Relaxed structures: Ti3Mo on amorphous Al2O3

The learned potential PET-MAD made the oxide and the electrode by melting and quenching. DFT then relaxed the atoms toward forces of 0.1 eV/Å.

A periodic stack of oxide and electrode (Al58Mo18O87Ti53), relaxed in r2SCAN:
216
Lattice="10.5 0 0 0 10.5 0 0 0 27.2082" pbc="T T T"
Al 2.422 6.065 0.108
O 8.827 2.236 0.255
Al 1.517 2.857 0.339
O 0.77 6.587 0.369
Al 4.707 1.161 0.491
O 3.276 2.248 0.491
O 6.265 6.487 0.482
Al 8.241 9.961 0.531
O 8.991 5.643 0.552
O 8.75 8.196 0.595
O 0.186 3.848 1.03
O 1.019 1.205 1.279
Al 5.04 5.438 1.319
Al 7.289 7.571 1.375
O 2.491 8.869 1.418
O 6.707 9.189 1.519
Al 10.403 5.464 1.724
O 3.423 6.026 1.68
O 5.585 1.266 2.046
Al 8.898 2.09 2.026
O 8.373 0.396 2.059
O 7.643 3.223 2.576
O 5.552 4.539 2.745
Al 6.689 10.437 2.796
O 7.108 6.707 2.885
O 1.034 6.106 2.962
Al 2.229 9.262 3.007
Al 1.034 1.078 3.083
O 10.181 2.268 3.241
Al 7.528 4.924 3.194
O 9.273 5.34 3.245
Al 6.085 2.537 3.27
Al 2.727 6.26 3.301
O 0.539 9.836 3.412
O 2.785 0.386 3.451
O 2.793 7.911 4.024
O 5.919 9.249 4.035
O 6.982 1.155 4.175
Al 6.494 7.558 4.29
Al 10.425 6.085 4.384
O 3.139 5.043 4.504
O 4.953 2.91 4.63
Al 4.998 4.726 4.702
O 6.977 4.55 4.845
O 1.383 1.847 4.903
Al 0.036 2.969 4.863
O 5.218 6.528 4.892
Al 0.159 9.325 5.059
Al 2.649 0.708 5.206
O 0.153 7.595 5.208
O 0.549 4.646 5.262
O 7.756 7.68 5.409
Al 7.94 1.083 5.682
O 9.021 2.609 5.685
Al 5.408 9.81 5.654
O 9.246 10.178 5.699
Al 2.741 8.214 5.798
O 1.802 9.719 5.827
O 4.287 0.661 5.866
Al 2.232 4.877 6.143
Al 7.778 3.816 6.201
Al 4.966 2.323 6.332
O 4.434 8.506 6.311
Al 8.164 8.942 6.451
O 6.898 10.212 6.52
O 4.71 4.752 6.612
Al 4.734 6.658 6.644
O 6.806 2.352 6.679
O 2.759 6.682 6.69
O 8.337 5.093 7.247
O 5.918 6.788 7.968
O 8.206 8.141 8.018
Ti 3.956 3.899 8.286
Al 7.657 6.373 8.332
Ti 9.746 4.542 8.598
Ti 6.671 1.722 8.704
Mo 1.504 4.1 8.69
Ti 4.167 0.907 8.768
Ti 2.045 6.779 8.782
Mo 10.339 1.813 8.963
Ti 1.601 9.862 9.264
Ti 9.604 8.323 9.434
Ti 6.652 8.865 9.391
Ti 5.26 6.243 9.792
Mo 2.229 2.029 10.064
Mo 3.704 8.325 10.206
Mo 8.76 0.493 10.278
Ti 7.561 3.827 10.4
Ti 4.831 2.87 10.621
Ti 2.809 4.921 10.92
Ti 0.008 5.979 10.856
Mo 7.82 6.387 11.014
Ti 5.953 0.431 11.096
Ti 10.306 3.212 11.095
Ti 0.873 8.444 11.546
Ti 3.139 10.352 11.522
Ti 0.368 0.557 11.686
Ti 8.343 8.901 11.775
Ti 5.585 8.21 12.03
Ti 8.059 1.874 12.409
Ti 5.991 5.208 12.405
Ti 2.973 7.279 12.633
Ti 2.325 2.481 12.652
Ti 8.758 4.539 13.038
Mo 1.136 5.066 13.088
Ti 5.366 2.363 13.308
Mo 10.392 2.365 13.841
Ti 6.821 10.297 13.808
Ti 3.691 4.872 13.872
Ti 7.517 7.152 13.911
Ti 1.787 9.789 13.875
Ti 10.364 7.184 13.991
Mo 4.517 10.193 14.013
Ti 9.472 10.015 14.233
Ti 4.938 7.376 14.872
Ti 3.231 2.163 15.029
Ti 6.316 4.391 15.014
Ti 8.251 2.327 15.326
Ti 1.151 4.075 15.463
Ti 2.394 6.749 15.624
Ti 8.927 5.128 15.662
Ti 0.733 1.11 15.887
Ti 5.505 1.66 16.241
Mo 0.625 8.948 16.159
Ti 8.674 8.058 16.257
Mo 3.275 9.757 16.305
Ti 6.208 9.495 16.363
Mo 4.183 4.688 16.527
Mo 6.699 6.508 16.821
Ti 8.895 0.189 17.011
Mo 0.277 6.34 16.978
Mo 2.644 2.037 17.372
Mo 7.204 3.587 17.449
Ti 9.923 3.207 17.678
Ti 4.776 7.452 17.918
Ti 2.141 4.825 18.012
Mo 1.124 0.103 18.218
Mo 4.487 10.352 18.221
Ti 2.171 7.831 18.301
Ti 8.753 6.033 18.512
Ti 6.97 1.305 18.567
Ti 4.712 2.955 18.656
Ti 10.104 8.612 18.719
Ti 7.197 9.018 18.758
Al 6.184 5.211 19.35
O 2.238 6.091 19.608
O 5.055 6.617 19.748
O 5.488 1.712 20.033
O 9.365 7.319 20.119
O 4.877 4.221 20.494
O 7.704 5.417 20.457
Al 0.569 6.573 20.461
Al 9.021 4.07 20.638
O 6.947 8.386 20.617
Al 3.637 5.666 20.694
Al 6.295 0.162 20.841
Al 5.275 7.871 21.215
O 10.465 5.025 21.258
Al 7.908 7.029 21.316
Al 5.403 2.764 21.575
O 3.708 7.211 21.641
O 5.005 9.669 21.704
O 2.601 5.008 22.033
O 0.996 7.443 21.971
O 6.713 1.391 22.127
O 8.772 3.187 22.098
O 3.985 1.882 22.266
O 6.253 6.72 22.292
Al 0.997 4.668 22.675
Al 4.178 0.17 22.871
Al 2.543 6.749 22.902
O 8.698 7.296 22.858
Al 8.075 2.023 23.123
O 5.693 3.711 23.116
O 1.146 3.034 23.386
Al 5.683 5.465 23.407
O 2.502 0.436 23.533
Al 2.705 2.244 23.456
Al 10.365 7.355 23.516
O 1.043 6.007 23.887
O 9.493 1.215 24.035
O 4.115 5.999 24.028
O 2.934 8.287 23.977
O 0.164 9.124 24.04
O 5.191 0.473 24.287
Al 7.647 7.548 24.359
Al 1.82 9.564 24.374
Al 5.442 2.29 24.457
O 7.74 9.386 24.506
O 7.213 2.24 24.649
Al 0.011 2.565 24.71
O 3.721 2.867 24.742
O 6.811 5.922 24.746
Al 9.322 10.078 24.77
Al 4.179 7.449 24.948
O 5.719 8.224 25.099
O 9.274 7.239 25.219
O 9.786 3.938 25.365
Al 6.098 9.921 25.437
O 1.004 1.91 26.035
O 1.895 9.808 26.132
O 5.433 2.246 26.433
Al 7.298 2.17 26.444
Al 3.839 3.413 26.43
Al 6.486 5.333 26.352
O 3.346 7.366 26.499
O 9.693 10.216 26.535
O 7.121 0.329 26.621
O 7.396 3.957 26.706
O 2.338 4.365 26.808
Al 0.749 0.398 26.946
O 4.859 4.773 26.872
Al 9.707 7.027 26.87
O 4.569 10.092 26.883
Al 9.189 3.984 26.98
Al 3.183 9.049 27.117

A periodic stack of oxide and electrode (Al58Mo18O87Ti53), relaxed in r2SCAN:
216
Lattice="10.5 0 0 0 10.5 0 0 0 26.7586" pbc="T T T"
O 7.171 2.281 0.219
O 2.412 1.541 0.44
O 6.916 7.375 0.445
O 2.216 9.645 0.458
Al 8.291 1.001 0.753
Al 2.226 7.83 0.759
O 4.134 7.819 0.831
Al 0.347 9.782 0.83
O 5.173 3.431 1.117
Al 6.983 3.98 1.111
O 0.243 2.985 1.229
Al 1.465 4.278 1.338
O 0.456 8.111 1.501
Al 2.575 0.405 1.859
O 0.144 5.219 2.122
O 6.644 5.401 2.244
O 2.47 6.798 2.183
Al 7.127 7.077 2.235
O 0.858 0.241 2.328
O 8.648 0.483 2.323
O 8.007 3.446 2.427
O 2.737 4.205 2.537
Al 4.182 3.207 2.575
Al 9.729 3.698 2.565
Al 0.106 6.894 2.717
Al 4.071 7.802 2.661
O 3.605 1.549 2.954
O 8.779 7.137 3.001
O 5.916 8.152 3.002
O 3.504 9.536 2.976
Al 10.005 0.756 3.38
Al 2.561 5.607 3.662
Al 7.039 4.382 3.841
O 10.084 2.516 3.854
O 5.203 3.759 3.946
O 4.049 6.516 4.005
Al 4.01 0.291 4.142
O 1.108 6.52 4.232
O 8.92 4.87 4.412
O 5.797 0.273 4.506
Al 6.216 9.044 4.532
O 6.775 5.996 4.824
Al 8.44 6.674 4.771
O 9.93 10.352 4.821
O 7.452 2.886 5.082
O 2.609 4.224 5.094
O 7.723 8.491 5.105
Al 9.191 3.285 5.212
Al 5.184 6.554 5.353
Al 4.296 3.84 5.533
Al 6.384 1.604 5.621
O 4.973 8.318 5.649
O 3.306 0.09 5.739
Al 9.254 9.103 5.719
O 9.775 7.386 5.765
Al 0.964 6.93 5.943
O 4.809 2.259 6.157
Al 1.46 3.802 6.437
O 10.287 3.228 6.528
O 4.73 5.276 6.452
O 2.019 8.109 6.717
Al 3.581 9.031 6.689
O 1.128 5.492 6.919
O 7.115 0.836 7.039
Al 3.62 1.232 7.197
O 2.381 2.536 7.28
O 9.338 9.559 7.388
Al 8.774 0.646 7.905
Mo 5.262 5.655 8.486
Ti 6.098 10.158 8.468
Mo 9.678 3.39 8.757
Ti 7.523 5.003 8.805
Ti 0.707 5.551 8.813
Ti 7.034 2.272 8.944
Ti 1.845 8.407 8.858
Ti 9.136 8.588 9.103
Mo 3.681 9.714 9.245
Ti 1.927 2.599 9.256
Mo 6.734 7.666 9.492
Mo 2.835 4.83 10.112
Ti 4.473 1.401 10.202
Ti 9.926 1.403 10.177
Ti 4.131 7.052 10.172
Mo 9.159 6.008 10.365
Mo 7.615 0.041 10.464
Ti 5.294 4.01 10.481
Mo 0.056 9.37 11.01
Ti 2.11 0.419 11.192
Ti 8.067 3.372 11.222
Ti 0.409 3.972 11.197
Ti 5.496 9.313 11.304
Mo 6.469 6.158 11.436
Ti 0.716 6.843 11.689
Ti 8.257 8.134 11.974
Ti 6.196 1.67 12.206
Ti 2.95 8.382 12.203
Ti 3.18 2.885 12.257
Mo 3.214 5.481 12.407
Ti 8.891 0.413 12.601
Ti 8.968 5.492 12.906
Ti 0.491 1.906 13.084
Ti 4.063 0.333 13.325
Ti 5.979 4.227 13.323
Mo 5.054 7.547 13.302
Ti 0.786 9.44 13.404
Ti 6.723 9.78 13.723
Ti 1.228 4.372 13.889
Ti 8.373 2.918 14.01
Ti 1.456 6.982 14.549
Ti 7.012 6.606 14.572
Ti 9.271 7.916 14.747
Ti 3.999 5.648 14.93
Ti 6.03 1.65 15.081
Ti 2.018 0.693 15.203
Ti 3.662 8.719 15.224
Ti 9.015 0.301 15.348
Ti 3.523 3 15.37
Ti 9.401 5.098 15.639
Mo 6.479 9.048 15.978
Ti 0.325 2.654 16.055
Ti 6.321 4.277 16.116
Mo 0.646 9.095 16.133
Mo 1.697 4.716 16.574
Mo 4.274 0.319 16.723
Ti 5.354 6.853 16.902
Mo 2.637 6.861 17.034
Mo 8.425 2.944 17.164
Ti 0.138 7.046 17.396
Mo 7.903 6.147 17.474
Ti 8.545 8.834 17.548
Ti 7.394 0.796 17.746
Ti 10.193 0.583 17.791
Ti 5.131 2.344 17.802
Ti 2.448 9.32 17.819
Ti 2.364 2.386 17.917
Ti 4.106 4.694 17.994
Ti 5.826 9.015 18.318
Ti 10.026 4.421 18.383
Ti 6.986 4.358 18.934
Al 3.874 0.315 19.323
O 7.625 8.758 19.513
O 7.666 0.919 19.805
O 2.402 9.902 19.791
O 4.869 1.766 19.903
O 10.232 0.827 19.977
O 2.318 2.24 19.993
Al 9.03 2.295 20.003
O 4.926 4.447 19.962
Al 7.67 7.054 20.132
Al 8.821 9.966 20.144
O 10.268 3.703 20.222
O 5.114 9.824 20.373
Al 6.141 0.786 20.63
Al 3.848 3.089 20.568
Al 0.932 10.165 20.648
O 5.773 7.049 20.759
O 10.249 8.871 20.832
Al 1.268 3.295 20.962
O 7.319 4.797 21.095
O 2.589 4.431 21.267
Al 5.669 5.384 21.255
Al 4.876 8.407 21.396
O 8.698 2.427 21.857
O 8.404 10.091 21.912
O 8.181 7.354 21.953
O 6.355 1.472 22.151
Al 8.401 4.109 22.325
O 4.158 2.819 22.378
O 3.405 8.461 22.38
Al 9.433 8.601 22.435
O 1.292 10.415 22.393
O 1 2.694 22.65
Al 3.442 4.367 22.793
O 5.8 8.77 22.85
Al 7.986 1.033 22.905
O 4.973 5.286 22.887
O 9.798 4.77 23.236
Al 1.912 8.933 23.182
Al 7.183 7.852 23.379
O 0.447 7.986 23.441
Al 0.665 1.161 23.486
Al 5.281 1.862 23.517
Al 0.726 3.974 23.845
O 7.491 4.158 23.879
Al 4.366 9.284 23.871
O 4.233 0.539 23.995
O 9.512 0.756 23.966
O 2.285 4.846 24.02
O 8.496 8.752 24.132
O 6.825 0.973 24.38
Al 5.895 4.929 24.465
O 6.822 6.595 24.595
O 2.734 9.272 24.692
O 5.21 3.224 24.883
O 1.553 1.289 24.97
Al 8.943 4.471 24.977
Al 0.262 7.493 25.181
O 10.36 3.378 25.286
O 5.396 8.852 25.317
Al 9.116 10.076 25.288
O 9.515 6.253 25.466
Al 2.837 5.51 25.622
O 4.594 5.903 25.576
Al 6.183 10.413 25.637
Al 2.941 0.365 25.764
Al 7.887 6.543 26.032
O 1.808 6.947 25.954
O 10.335 8.989 25.973
O 7.697 4.801 26.394
Al 5.267 7.429 26.355
O 4.816 0.747 26.457
Al 0.775 2.126 26.477
Al 5.428 2.394 26.473
O 7.719 10.154 26.451
O 2.2 4.272 26.577
O 9.964 0.785 26.711

A periodic stack of oxide and electrode (Al58Mo18O87Ti53), relaxed in r2SCAN:
216
Lattice="10.5 0 0 0 10.5 0 0 0 27.1886" pbc="T T T"
O 3.702 1.347 0.007
O 2.5 8.967 0.01
O 9.002 8.448 0.248
O 6.615 0.043 0.42
O 1.079 0.726 0.401
O 8.73 1.785 0.562
O 6.379 7.427 0.557
Al 7.248 8.898 0.817
Al 7.037 5.868 0.93
Al 10.002 7.171 1.07
Al 10.266 1.447 1.339
Al 3.942 6.077 1.423
Al 2.587 1.365 1.505
O 5.487 5.052 1.516
Al 2.394 8.644 1.734
Al 7.593 0.912 1.877
O 8.572 6.394 1.852
O 0.95 7.577 2.039
O 3.619 2.729 2.106
O 6.471 2.209 2.151
O 2.653 5.233 2.342
Al 5.313 3.424 2.439
O 3.78 7.673 2.397
O 1.044 2.104 2.5
O 7.488 9.595 2.454
O 2.631 10.3 2.488
O 9.3 0.964 2.77
Al 1.52 6.162 3.379
Al 2.867 3.646 3.473
Al 8.684 5.997 3.547
O 10.38 5.646 3.843
Al 10.488 1.538 3.925
O 4.606 4.132 3.937
O 7.708 4.652 3.977
Al 7.384 9.063 4.131
Al 2.578 0.254 4.215
Al 4.028 7.942 4.231
O 8.418 7.56 4.389
O 2.941 1.954 4.518
O 2.12 7.489 4.453
O 5.858 8.185 4.47
O 1.887 4.608 4.614
O 0.865 0.187 4.788
O 3.616 9.582 5.022
O 10.173 2.79 5.071
O 7.769 10.402 5.17
Al 0.245 4.494 5.304
O 5.692 1.968 5.458
Al 4.741 4.958 5.465
O 4.261 6.649 5.503
Al 7.714 4.393 5.698
Al 4.075 2.182 5.865
Al 7.079 1.211 6.112
O 9.202 5.453 6.135
Al 5.9 7.303 6.091
Al 8.926 7.264 6.068
Al 1.581 7.598 6.116
O 6.314 5.42 6.163
O 10.389 8.249 6.168
O 8.041 2.77 6.423
Al 0.391 9.963 6.364
O 3.784 3.85 6.473
Al 9.761 2.479 6.943
O 7.482 7.835 6.902
Al 3.763 9.71 6.865
O 3.591 0.966 7.077
O 0.732 3.724 7.054
O 1.7 6.165 7.068
O 1.996 9.147 7.055
O 5.147 8.634 7.163
O 10.101 0.716 7.265
Al 2.439 4.481 7.445
O 6.771 0.444 7.71
Al 6.74 9.128 8.023
Ti 3.574 1.429 9.013
Ti 1.38 6.352 9.032
Ti 0.606 3.538 9.135
Ti 9.87 0.717 9.378
Ti 1.731 9.339 9.398
Ti 8.743 5.838 9.506
Ti 6.602 0.905 9.673
Ti 4.303 6.791 9.842
Mo 3.034 4.519 10.097
Ti 6.113 4.413 10.162
Mo 4.979 9.246 10.221
Ti 8.639 3.235 10.353
Mo 8.18 9.459 10.379
Mo 1.725 1.803 10.56
Mo 9.961 7.666 10.731
Ti 6.768 7.431 11.019
Ti 0.251 5.104 11.347
Ti 4.383 2.437 11.413
Ti 2.115 7.457 11.396
Ti 3.185 10.29 11.48
Ti 0.356 9.973 11.919
Ti 8.451 0.805 12.182
Ti 10.437 2.584 12.202
Mo 5.17 5.347 12.267
Ti 8.143 5.436 12.26
Ti 6.034 10.143 12.371
Mo 2.504 4.35 12.542
Ti 6.715 2.842 12.571
Ti 4.42 7.902 12.609
Mo 8.697 8.868 13.102
Ti 2.208 1.429 13.214
Ti 10.424 7.038 13.387
Ti 2.307 9.221 13.932
Ti 6.659 7.478 13.98
Mo 2.157 6.707 14.189
Ti 4.112 3.32 14.327
Ti 8.796 3.479 14.343
Ti 0.773 4.345 14.285
Ti 4.44 0.63 14.62
Ti 10.114 0.998 14.555
Mo 6.555 4.643 14.616
Ti 4.393 6.05 14.925
Ti 7.557 10.168 14.959
Ti 8.609 6.305 15.398
Ti 6.644 2.085 15.471
Ti 10.421 8.972 15.584
Ti 1.836 2.214 15.688
Ti 4.731 8.623 15.848
Ti 2.474 10.253 16.323
Mo 0.233 6.38 16.368
Ti 2.565 4.672 16.591
Mo 10.477 3.814 16.792
Mo 6.354 6.405 16.829
Mo 2.372 7.691 16.842
Mo 8.715 1.435 16.878
Ti 5.166 3.875 17.028
Mo 8.29 8.58 17.013
Ti 7.915 4.082 17.08
Mo 5.909 0.03 17.151
Ti 3.845 1.662 17.428
Ti 0.372 0.647 17.79
Ti 3.979 6.371 18.265
Ti 8.8 6.461 18.441
Ti 0.529 8.231 18.527
Ti 3.7 9.526 18.587
Ti 6.228 8.28 18.674
Ti 6.657 1.804 18.785
Mo 1.781 2.522 18.814
Ti 1.165 5.306 18.924
Al 9.553 2.965 19.046
Al 8.681 10.216 19.094
Ti 6.427 5.031 19.172
Ti 3.557 3.926 19.332
O 10.498 10.116 19.597
O 10.307 6.506 19.919
O 2.866 5.785 20.103
O 7.673 0.593 20.289
O 7.706 6.191 20.342
O 3.133 10.072 20.418
Al 3.114 7.611 20.482
O 1.406 8.307 20.613
O 6.26 8.752 20.621
Al 3.456 1.321 20.777
O 5.314 1.39 20.792
O 1.53 1.506 20.935
O 9.667 3.439 20.871
O 6.927 3.883 20.869
Al 1.323 10.139 20.856
Al 8.461 4.698 21.117
Al 6.336 10.431 21.216
O 4.104 3.788 21.301
Al 10.361 7.683 21.264
Al 0.86 3.166 21.446
Al 7.378 7.632 21.363
Al 5.644 2.983 21.542
O 8.865 8.428 21.59
Al 3.268 5.207 21.999
O 3.69 7.029 22.115
O 1.501 4.789 22.19
O 3.405 1.206 22.684
O 9.02 5.41 22.675
O 1.107 9.998 22.682
O 6.621 7.017 22.884
O 0.474 7.335 22.89
O 5.867 10.248 22.915
O 0.739 2.542 23.205
O 5.956 2.557 23.186
Al 0.281 5.638 23.162
Al 1.753 1.03 23.33
Al 4.886 6.797 23.425
O 4.377 5.108 23.569
Al 4.875 1.205 23.725
Al 7.771 6.042 23.867
Al 1.243 8.56 23.975
Al 5.481 3.797 24.416
Al 5.995 9.354 24.491
O 6.829 4.853 24.607
O 4.161 2.653 24.812
O 0.39 4.988 24.751
O 4.82 7.952 24.769
O 2.568 9.467 24.809
Al 0.567 3.139 24.92
O 2.007 7.031 24.939
O 8.857 6.67 25.126
O 7.559 9.076 25.085
O 5.179 0.239 25.219
O 1.619 1.367 25.162
O 0.11 9.181 25.309
Al 9.026 8.429 25.635
O 9.471 3.314 25.703
Al 3.251 7.991 25.802
Al 2.946 2.362 25.96
Al 9.444 5.175 26.031
O 1.919 3.774 26.13
Al 1.746 5.665 26.11
Al 1.508 10.159 26.14
O 6.381 2.568 26.212
Al 5.52 1.106 26.718
Al 7.994 2.997 26.685
O 3.266 6.374 26.976
O 8.019 4.751 27.128
O 0.179 5.989 27.081

A periodic stack of oxide and electrode (Al58Mo18O87Ti53), relaxed in r2SCAN:
216
Lattice="10.5 0 0 0 10.5 0 0 0 26.8089" pbc="T T T"
O 8.23 0.272 0.036
O 9.142 5.425 -0.001
Al 7.751 6.523 0.28
O 5.438 3.154 0.576
O 8.41 2.57 0.65
Al 5.091 5.025 0.716
O 5.984 6.564 0.663
O 3.83 8.373 1.005
O 4.706 0.598 1.162
O 3.355 5.383 1.186
Al 2.258 7.465 1.288
Al 3.097 10.086 1.333
Al 0.91 2.099 1.448
O 0.802 6.252 1.412
O 6.836 8.925 1.416
Al 6.946 3 1.528
O 1.63 3.665 1.52
Al 8.662 0.968 1.706
O 8.642 7.057 1.727
Al 5.344 7.941 1.85
O 1.595 9.111 1.811
O 2.328 1.163 2.073
O 6.574 4.55 2.238
O 9.264 9.853 2.284
O 7.056 1.43 2.476
O 10.098 1.755 2.605
Al 2.109 5.122 2.589
Al 8.171 8.507 2.572
Al 5.518 0.562 2.79
Al 9.921 6.176 2.804
Al 0.303 9.247 2.986
O 2.679 6.917 3.1
O 5.036 9.4 3.108
Al 2.945 2.311 3.329
O 5.827 7.062 3.338
O 3.317 4.05 3.501
O 0.632 5.088 3.723
Al 6.739 5.578 3.685
O 10.206 7.734 3.66
O 4.506 1.632 3.791
O 8.459 5.89 4.011
Al 0.073 1.392 4.289
O 7.735 8.529 4.274
O 0.496 10.211 4.408
Al 5.962 8.71 4.499
O 1.682 2.11 4.556
Al 3.052 7.366 4.769
O 6.212 0.088 5.072
Al 4.012 4.541 5.06
O 5.787 4.834 5.054
Al 9.069 7.36 5.121
O 9.196 1.763 5.371
Al 4.971 1.528 5.54
Al 0.899 5.16 5.497
O 2.704 5.735 5.509
O 4.642 8.059 5.537
O 2.274 8.692 5.641
Al 7.586 1.002 5.83
O 6.488 2.39 5.983
O 3.787 3.061 6.016
O 10.119 6.178 6.13
Al 0.76 9.549 6.141
O 9.659 8.753 6.222
O 3.632 0.606 6.343
Al 2.211 2.056 6.327
O 0.871 3.601 6.52
Al 6.684 4.091 6.648
Al 3.757 9.259 6.648
O 0.881 0.837 6.752
Al 9.789 2.644 6.893
O 8.543 3.99 6.924
O 8.032 0.129 7.276
Al 8.241 8.818 7.365
Ti 8.74 5.921 7.657
Ti 5.998 7.198 7.728
O 1.28 9.09 7.98
Mo 4.038 3.67 8.227
Ti 3.786 0.855 8.592
Ti 1.223 3.939 8.682
Ti 1.019 0.423 8.766
Ti 8.593 0.624 9.12
Mo 6.06 5.125 9.058
Ti 10.475 8.113 9.117
Ti 8.717 3.707 9.158
Ti 2.963 8.764 9.24
Ti 5.709 9.732 9.219
Mo 5.829 2.257 9.272
Mo 7.802 7.708 9.653
Ti 3.061 5.721 9.795
Mo 0.001 5.624 10.145
Mo 2.907 2.579 10.303
Ti 5.322 7.16 10.586
Ti 0.041 2.268 10.673
Ti 7.557 2.271 11.091
Ti 4.911 4.215 11.25
Ti 7.498 5.324 11.16
Ti 10.2 10.01 11.157
Ti 2.366 0.061 11.356
Ti 1.694 7.643 11.394
Ti 4.936 1.159 11.474
Ti 7.338 9.694 11.478
Ti 9.42 7.25 11.794
Ti 1.857 4.299 11.932
Ti 4.402 9.051 12.338
Ti 9.447 4.179 12.396
Mo 6.838 7.631 12.925
Ti 9.08 1.222 13.066
Mo 1.355 1.808 13.085
Ti 3.554 6.228 13.079
Ti 4.076 3.053 13.37
Ti 7.061 2.934 13.616
Ti 9.36 9.223 13.707
Ti 0.658 6.164 13.826
Ti 1.783 8.969 13.755
Ti 6.376 0.128 13.902
Ti 5.972 5.374 13.963
Ti 3.615 0.497 14.297
Ti 8.619 6.25 14.345
Mo 10.115 3.346 14.601
Mo 4.731 8.263 14.76
Ti 2.231 4.127 14.992
Mo 0.668 0.655 15.206
Mo 5.582 2.577 15.587
Ti 2.459 6.814 15.727
Ti 7.447 8.794 15.746
Ti 10.343 8.156 15.843
Ti 8.29 1.005 15.924
Mo 4.572 5.052 16.059
Ti 7.945 3.968 16.162
Mo 5.319 0.056 16.402
Mo 7.111 6.508 16.437
Mo 2.547 9.467 16.399
Ti 2.808 1.874 16.624
Ti 0.07 5.61 16.708
Ti 10.421 2.735 16.836
Ti 4.789 7.882 17.227
Ti 10.487 10.352 17.642
Ti 3.054 4.898 17.746
Mo 7.276 2.212 17.999
Mo 4.821 2.411 17.994
Ti 8.803 7.648 18.105
Ti 1.415 7.778 18.096
Ti 6.44 5.026 18.272
Ti 3.649 10.439 18.489
Ti 6.61 10.316 18.585
Al 9.317 4.363 18.84
O 10.254 6.282 18.776
O 0.056 0.474 19.602
O 7.921 5.162 19.707
O 7.914 2.195 20.194
O 8.937 8.125 20.166
O 10.309 3.345 20.317
O 2.946 0.057 20.398
Al 9.562 1.681 20.442
Al 10.32 6.983 20.43
O 1.255 8.147 20.395
O 6.785 9.949 20.408
Al 1.248 9.966 20.416
Al 3.826 1.781 20.558
O 5.213 3.01 21.028
O 1.238 5.794 21.024
Al 7.555 8.625 21.137
Al 1.142 4.016 21.244
O 2.702 3.195 21.282
Al 7.811 5.688 21.367
O 6.636 7.086 21.374
Al 6.923 2.855 21.47
Al 2.4 7.088 21.556
O 3.775 8.302 21.724
O 3.846 5.829 21.846
Al 4.119 4.103 21.871
O 9.411 6.315 21.877
O 9.474 0.841 22.049
Al 5.034 7.107 22.128
O 1.36 10.178 22.218
O 7.318 4.344 22.29
Al 3.195 9.964 22.282
O 4.093 1.002 22.389
O 6.776 1.643 22.866
O 0.712 4.283 22.963
O 7.53 9.127 22.981
Al 8.04 0.429 23.06
Al 0.205 6.006 23.064
O 1.49 7.278 23.192
Al 0.216 0.434 23.434
Al 5.12 1.922 23.488
O 4.792 3.717 23.507
O 5.632 6.828 23.818
O 3.343 9.253 24.036
O 1.178 1.826 24.179
O 9.076 0.642 24.445
Al 6.808 8.1 24.355
Al 0.613 3.463 24.505
Al 5.429 5.078 24.578
O 9.899 5.968 24.602
Al 1.782 8.401 24.635
O 0.871 9.908 24.79
O 9.415 3.2 24.992
O 4.916 1.206 25.099
Al 8.692 4.775 25.229
O 6.998 5.028 25.342
Al 4.315 10 25.276
O 5.926 9.304 25.389
Al 1.628 0.898 25.67
O 1.272 4.579 25.748
O 7.853 7.849 25.799
O 4.273 4.87 25.863
Al 9.092 1.649 25.968
O 1.567 7.412 26.121
O 2.841 2.436 26.328
O 2.934 10.376 26.35
Al 0.339 6.046 26.366
Al 7.278 9.373 26.601
O 0.287 1.428 26.742
Al 4.45 1.857 26.724
Al 2.678 4.186 26.74
